Relaxed structures from a DFT study of CHNH2 adsorbed on Co/Si-terminated CoSi2(110)

They can include metastable forms and reference structures, such as a clean host or a free molecule. Learned potentials proposed many of the starting structures, and made any amorphous part.

A slab (CCo30H3NSi60), relaxed in rev-vdW-DF2 with the first 54 atoms held:
95
Lattice="11.3475 0 0 -3.7825 10.6985 0 0 0 25" pbc="T T F"
Co 0 0 6
Si 6.935 0.446 6
Si 9.456 1.337 6
Co 5.043 1.783 6
Si 0.63 2.229 6
Si 3.152 3.12 6
Co -1.261 3.566 6
Si 5.674 4.012 6
Si 8.195 4.904 6
Co 3.783 5.349 6
Si -0.63 5.795 6
Si 1.891 6.687 6
Co -2.522 7.132 6
Si 4.413 7.578 6
Si 6.935 8.47 6
Co 2.522 8.915 6
Si -1.891 9.361 6
Si 0.63 10.253 6
Si 1.261 0.446 7.891
Co 8.195 0.892 7.891
Si 3.783 1.337 7.891
Si 6.304 2.229 7.891
Co 1.891 2.675 7.891
Si 8.826 3.12 7.891
Si 0 4.012 7.891
Co 6.935 4.458 7.891
Si 2.522 4.904 7.891
Si 5.043 5.795 7.891
Co 0.63 6.241 7.891
Si 7.565 6.687 7.891
Si -1.261 7.578 7.891
Co 5.674 8.024 7.891
Si 1.261 8.47 7.891
Si 3.782 9.361 7.891
Co -0.63 9.807 7.891
Si 6.304 10.253 7.891
Co 0 0 9.783
Si 6.935 0.446 9.783
Si 9.456 1.337 9.783
Co 5.043 1.783 9.783
Si 0.63 2.229 9.783
Si 3.152 3.12 9.783
Co -1.261 3.566 9.783
Si 5.674 4.012 9.783
Si 8.195 4.904 9.783
Co 3.783 5.349 9.783
Si -0.63 5.795 9.783
Si 1.891 6.687 9.783
Co -2.522 7.132 9.783
Si 4.413 7.578 9.783
Si 6.935 8.47 9.783
Co 2.522 8.915 9.783
Si -1.891 9.361 9.783
Si 0.63 10.253 9.783
Co 8.204 0.885 11.621
Co 6.889 4.472 11.612
Co 0.64 6.231 11.612
Co 5.683 8.015 11.603
Si 1.256 0.448 11.684
Si 3.792 1.305 11.659
Si 6.31 2.23 11.669
Si 8.799 3.137 11.685
Si -0.032 4.029 11.702
Si 2.557 4.932 11.739
Si 7.573 6.681 11.701
Si -1.27 7.543 11.703
Si 1.281 8.469 11.686
Si 3.787 9.344 11.692
Co -0.637 9.786 11.675
Si 6.311 10.241 11.689
Co 1.915 2.702 11.75
Si 4.984 5.812 11.765
Si 6.955 0.432 13.528
Co 5.066 1.782 13.517
Si 0.491 2.2 13.452
Si 5.698 4.018 13.539
Si 1.745 6.746 13.537
Si -1.959 9.321 13.495
Si 0.706 10.264 13.508
Si 9.402 1.345 13.557
Si 3.204 3.063 13.608
Co 10.015 3.609 13.56
Si 8.049 4.866 13.59
Si -0.574 5.825 13.574
Co 8.823 7.077 13.572
Si 4.55 7.667 13.588
Si 6.897 8.429 13.584
Co 2.563 8.877 13.578
Co 7.541 10.683 13.552
Co 3.73 5.501 13.734
C 2.7 4.278 14.93
H 1.66 4.486 15.2
N 3.675 4.931 15.707
H 4.51 4.402 15.98
H 3.348 5.574 16.429

A slab (CCo30H3NSi60), relaxed in rev-vdW-DF2 with the first 54 atoms held:
95
Lattice="11.3475 0 0 -3.7825 10.6985 0 0 0 25" pbc="T T F"
Co 0 0 6
Si 6.935 0.446 6
Si 9.456 1.337 6
Co 5.043 1.783 6
Si 0.63 2.229 6
Si 3.152 3.12 6
Co -1.261 3.566 6
Si 5.674 4.012 6
Si 8.195 4.904 6
Co 3.783 5.349 6
Si -0.63 5.795 6
Si 1.891 6.687 6
Co -2.522 7.132 6
Si 4.413 7.578 6
Si 6.935 8.47 6
Co 2.522 8.915 6
Si -1.891 9.361 6
Si 0.63 10.253 6
Si 1.261 0.446 7.891
Co 8.195 0.892 7.891
Si 3.783 1.337 7.891
Si 6.304 2.229 7.891
Co 1.891 2.675 7.891
Si 8.826 3.12 7.891
Si 0 4.012 7.891
Co 6.935 4.458 7.891
Si 2.522 4.904 7.891
Si 5.043 5.795 7.891
Co 0.63 6.241 7.891
Si 7.565 6.687 7.891
Si -1.261 7.578 7.891
Co 5.674 8.024 7.891
Si 1.261 8.47 7.891
Si 3.782 9.361 7.891
Co -0.63 9.807 7.891
Si 6.304 10.253 7.891
Co 0 0 9.783
Si 6.935 0.446 9.783
Si 9.456 1.337 9.783
Co 5.043 1.783 9.783
Si 0.63 2.229 9.783
Si 3.152 3.12 9.783
Co -1.261 3.566 9.783
Si 5.674 4.012 9.783
Si 8.195 4.904 9.783
Co 3.783 5.349 9.783
Si -0.63 5.795 9.783
Si 1.891 6.687 9.783
Co -2.522 7.132 9.783
Si 4.413 7.578 9.783
Si 6.935 8.47 9.783
Co 2.522 8.915 9.783
Si -1.891 9.361 9.783
Si 0.63 10.253 9.783
Co 8.199 0.883 11.611
Co 5.673 8.03 11.616
Si 1.246 0.445 11.692
Si 3.79 1.341 11.682
Si 6.307 2.223 11.704
Co 1.904 2.675 11.663
Si 8.832 3.115 11.71
Si -0.001 4.01 11.683
Co 6.935 4.447 11.668
Si 2.516 4.906 11.676
Si 5.045 5.802 11.705
Co 0.613 6.244 11.66
Si 7.56 6.684 11.704
Si -1.269 7.584 11.677
Si 1.271 8.475 11.691
Si 3.775 9.356 11.701
Co -0.631 9.813 11.651
Si 6.313 10.256 11.702
Si 6.983 0.459 13.54
Si 9.404 1.316 13.542
Co 5.03 1.728 13.54
Si 0.646 2.213 13.522
Co 3.731 5.382 13.531
Si 1.882 6.712 13.516
Co -2.506 7.18 13.533
Si 4.456 7.595 13.544
Si -1.915 9.386 13.521
Si 0.64 10.229 13.524
Co 11.335 0.008 13.578
Si 3.195 3.137 13.562
Co -1.21 3.534 13.552
Si 5.639 4.018 13.554
Si 8.205 4.919 13.556
Si -0.678 5.78 13.551
Si 6.893 8.452 13.551
Co 2.527 8.918 13.577
C 6.899 4.375 14.999
H 7.27 3.421 15.405
H 6.261 6.196 15.728
N 6.52 5.254 16.031
H 7.127 5.269 16.849

A slab (CCo30H3NSi60), relaxed in rev-vdW-DF2 with the first 54 atoms held:
95
Lattice="11.3475 0 0 -3.7825 10.6985 0 0 0 25" pbc="T T F"
Co 0 0 6
Si 6.935 0.446 6
Si 9.456 1.337 6
Co 5.043 1.783 6
Si 0.63 2.229 6
Si 3.152 3.12 6
Co -1.261 3.566 6
Si 5.674 4.012 6
Si 8.195 4.904 6
Co 3.783 5.349 6
Si -0.63 5.795 6
Si 1.891 6.687 6
Co -2.522 7.132 6
Si 4.413 7.578 6
Si 6.935 8.47 6
Co 2.522 8.915 6
Si -1.891 9.361 6
Si 0.63 10.253 6
Si 1.261 0.446 7.891
Co 8.195 0.892 7.891
Si 3.783 1.337 7.891
Si 6.304 2.229 7.891
Co 1.891 2.675 7.891
Si 8.826 3.12 7.891
Si 0 4.012 7.891
Co 6.935 4.458 7.891
Si 2.522 4.904 7.891
Si 5.043 5.795 7.891
Co 0.63 6.241 7.891
Si 7.565 6.687 7.891
Si -1.261 7.578 7.891
Co 5.674 8.024 7.891
Si 1.261 8.47 7.891
Si 3.782 9.361 7.891
Co -0.63 9.807 7.891
Si 6.304 10.253 7.891
Co 0 0 9.783
Si 6.935 0.446 9.783
Si 9.456 1.337 9.783
Co 5.043 1.783 9.783
Si 0.63 2.229 9.783
Si 3.152 3.12 9.783
Co -1.261 3.566 9.783
Si 5.674 4.012 9.783
Si 8.195 4.904 9.783
Co 3.783 5.349 9.783
Si -0.63 5.795 9.783
Si 1.891 6.687 9.783
Co -2.522 7.132 9.783
Si 4.413 7.578 9.783
Si 6.935 8.47 9.783
Co 2.522 8.915 9.783
Si -1.891 9.361 9.783
Si 0.63 10.253 9.783
Co 8.24 0.935 11.598
Co 6.916 4.418 11.607
Co 0.72 6.24 11.639
Si 3.775 9.453 11.65
Co -0.691 9.767 11.61
Si 1.245 0.447 11.695
Si 3.768 1.283 11.683
Si 6.305 2.177 11.665
Co 1.916 2.698 11.71
Si 8.858 3.151 11.711
Si 0.014 4.044 11.694
Si 5.067 5.791 11.668
Si 7.553 6.647 11.717
Si -1.247 7.512 11.704
Co 5.649 8.018 11.674
Si 1.23 8.487 11.672
Si 6.299 10.242 11.7
Si 2.617 4.931 11.784
Co 5.088 1.529 13.549
Si 0.533 2.235 13.511
Si 3.307 3.116 13.524
Si 5.748 3.781 13.534
Si 4.195 7.86 13.479
Co 2.352 9.222 13.5
Co 7.553 10.661 13.525
Si 7.174 0.558 13.605
Si 9.468 1.385 13.581
Co -1.27 3.715 13.586
Si 8.001 4.755 13.627
Co 4.016 5.4 13.643
Si -0.361 5.859 13.632
Si 1.931 6.81 13.613
Co 8.91 6.891 13.565
Si 6.948 8.295 13.641
Si -1.962 9.219 13.591
Si 0.27 10.155 13.685
C 5.491 7.759 14.87
N 5.28 6.297 15.149
H 6.179 5.792 15.248
H 5.434 8.376 15.778
H 4.765 6.183 16.029

A slab (CCo30H3NSi60), relaxed in rev-vdW-DF2 with the first 54 atoms held:
95
Lattice="11.3475 0 0 -3.7825 10.6985 0 0 0 25" pbc="T T F"
Co 0 0 6
Si 6.935 0.446 6
Si 9.456 1.337 6
Co 5.043 1.783 6
Si 0.63 2.229 6
Si 3.152 3.12 6
Co -1.261 3.566 6
Si 5.674 4.012 6
Si 8.195 4.904 6
Co 3.783 5.349 6
Si -0.63 5.795 6
Si 1.891 6.687 6
Co -2.522 7.132 6
Si 4.413 7.578 6
Si 6.935 8.47 6
Co 2.522 8.915 6
Si -1.891 9.361 6
Si 0.63 10.253 6
Si 1.261 0.446 7.891
Co 8.195 0.892 7.891
Si 3.783 1.337 7.891
Si 6.304 2.229 7.891
Co 1.891 2.675 7.891
Si 8.826 3.12 7.891
Si 0 4.012 7.891
Co 6.935 4.458 7.891
Si 2.522 4.904 7.891
Si 5.043 5.795 7.891
Co 0.63 6.241 7.891
Si 7.565 6.687 7.891
Si -1.261 7.578 7.891
Co 5.674 8.024 7.891
Si 1.261 8.47 7.891
Si 3.782 9.361 7.891
Co -0.63 9.807 7.891
Si 6.304 10.253 7.891
Co 0 0 9.783
Si 6.935 0.446 9.783
Si 9.456 1.337 9.783
Co 5.043 1.783 9.783
Si 0.63 2.229 9.783
Si 3.152 3.12 9.783
Co -1.261 3.566 9.783
Si 5.674 4.012 9.783
Si 8.195 4.904 9.783
Co 3.783 5.349 9.783
Si -0.63 5.795 9.783
Si 1.891 6.687 9.783
Co -2.522 7.132 9.783
Si 4.413 7.578 9.783
Si 6.935 8.47 9.783
Co 2.522 8.915 9.783
Si -1.891 9.361 9.783
Si 0.63 10.253 9.783
Si 3.732 1.303 11.619
Co 1.89 2.689 11.618
Co 0.633 6.253 11.615
Co -0.636 9.767 11.598
Si 1.275 0.447 11.676
Co 8.193 0.911 11.739
Si 6.242 2.205 11.731
Si 8.844 3.144 11.687
Si 0.005 4.024 11.688
Co 6.895 4.422 11.743
Si 2.523 4.913 11.687
Si 5.03 5.821 11.672
Si 7.574 6.674 11.693
Si -1.27 7.56 11.699
Co 5.684 8.034 11.667
Si 1.279 8.483 11.701
Si 3.783 9.359 11.674
Si 6.325 10.251 11.68
Si 9.664 1.383 13.393
Si 8.277 4.925 13.487
Co 3.781 5.367 13.534
Si 1.893 6.714 13.518
Si 4.365 7.592 13.541
Si 6.99 8.48 13.498
Co -3.714 10.693 13.542
Si 6.891 0.494 13.565
Co 4.858 1.692 13.55
Si 0.721 2.261 13.577
Si 3.09 3.173 13.573
Co -1.215 3.596 13.576
Si -0.549 5.833 13.552
Co -2.496 7.128 13.576
Co 2.53 8.976 13.57
Si -1.815 9.362 13.555
Si 0.55 10.214 13.562
Si 5.649 4.046 13.662
C 5.876 2.663 14.926
H 7.994 2.412 14.968
N 7.114 1.855 15.081
H 5.354 2.804 15.882
H 7.152 1.399 16.002

A slab (CCo30H3NSi60), relaxed in rev-vdW-DF2 with the first 54 atoms held:
95
Lattice="11.3475 0 0 -3.7825 10.6985 0 0 0 25" pbc="T T F"
Co 0 0 6
Si 6.935 0.446 6
Si 9.456 1.337 6
Co 5.043 1.783 6
Si 0.63 2.229 6
Si 3.152 3.12 6
Co -1.261 3.566 6
Si 5.674 4.012 6
Si 8.195 4.904 6
Co 3.783 5.349 6
Si -0.63 5.795 6
Si 1.891 6.687 6
Co -2.522 7.132 6
Si 4.413 7.578 6
Si 6.935 8.47 6
Co 2.522 8.915 6
Si -1.891 9.361 6
Si 0.63 10.253 6
Si 1.261 0.446 7.891
Co 8.195 0.892 7.891
Si 3.783 1.337 7.891
Si 6.304 2.229 7.891
Co 1.891 2.675 7.891
Si 8.826 3.12 7.891
Si 0 4.012 7.891
Co 6.935 4.458 7.891
Si 2.522 4.904 7.891
Si 5.043 5.795 7.891
Co 0.63 6.241 7.891
Si 7.565 6.687 7.891
Si -1.261 7.578 7.891
Co 5.674 8.024 7.891
Si 1.261 8.47 7.891
Si 3.782 9.361 7.891
Co -0.63 9.807 7.891
Si 6.304 10.253 7.891
Co 0 0 9.783
Si 6.935 0.446 9.783
Si 9.456 1.337 9.783
Co 5.043 1.783 9.783
Si 0.63 2.229 9.783
Si 3.152 3.12 9.783
Co -1.261 3.566 9.783
Si 5.674 4.012 9.783
Si 8.195 4.904 9.783
Co 3.783 5.349 9.783
Si -0.63 5.795 9.783
Si 1.891 6.687 9.783
Co -2.522 7.132 9.783
Si 4.413 7.578 9.783
Si 6.935 8.47 9.783
Co 2.522 8.915 9.783
Si -1.891 9.361 9.783
Si 0.63 10.253 9.783
Co 8.205 0.881 11.612
Co 1.901 2.665 11.603
Co 0.639 6.234 11.621
Co -0.674 9.82 11.611
Si 3.791 1.332 11.701
Si 6.295 2.194 11.703
Si 8.847 3.119 11.686
Si 0.004 3.994 11.692
Co 6.928 4.437 11.675
Si 2.529 4.891 11.689
Si 5.039 5.797 11.684
Si 7.575 6.654 11.659
Si -1.255 7.578 11.668
Si 1.235 8.485 11.685
Si 3.751 9.378 11.701
Si 6.34 10.28 11.74
Si 1.202 0.462 11.765
Co 5.698 8.051 11.751
Si 9.311 1.395 13.537
Si 5.607 3.972 13.495
Si 8.271 4.914 13.508
Si -0.609 5.78 13.528
Co -2.498 7.13 13.516
Si 4.275 7.548 13.453
Si -1.865 9.366 13.536
Si 6.99 0.474 13.573
Co 5.041 1.728 13.571
Si 0.768 2.317 13.588
Si 3.115 3.079 13.584
Co -1.22 3.527 13.578
Co 3.759 5.334 13.553
Si 1.838 6.693 13.556
Si 6.988 8.411 13.61
Co 2.451 8.957 13.56
Si 0.487 10.216 13.589
Co -0.05 0.15 13.736
C 6.491 9.626 14.935
H 5.453 9.836 15.211
N 7.472 10.275 15.707
H -3.04 9.747 15.974
H 10.934 0.221 16.433
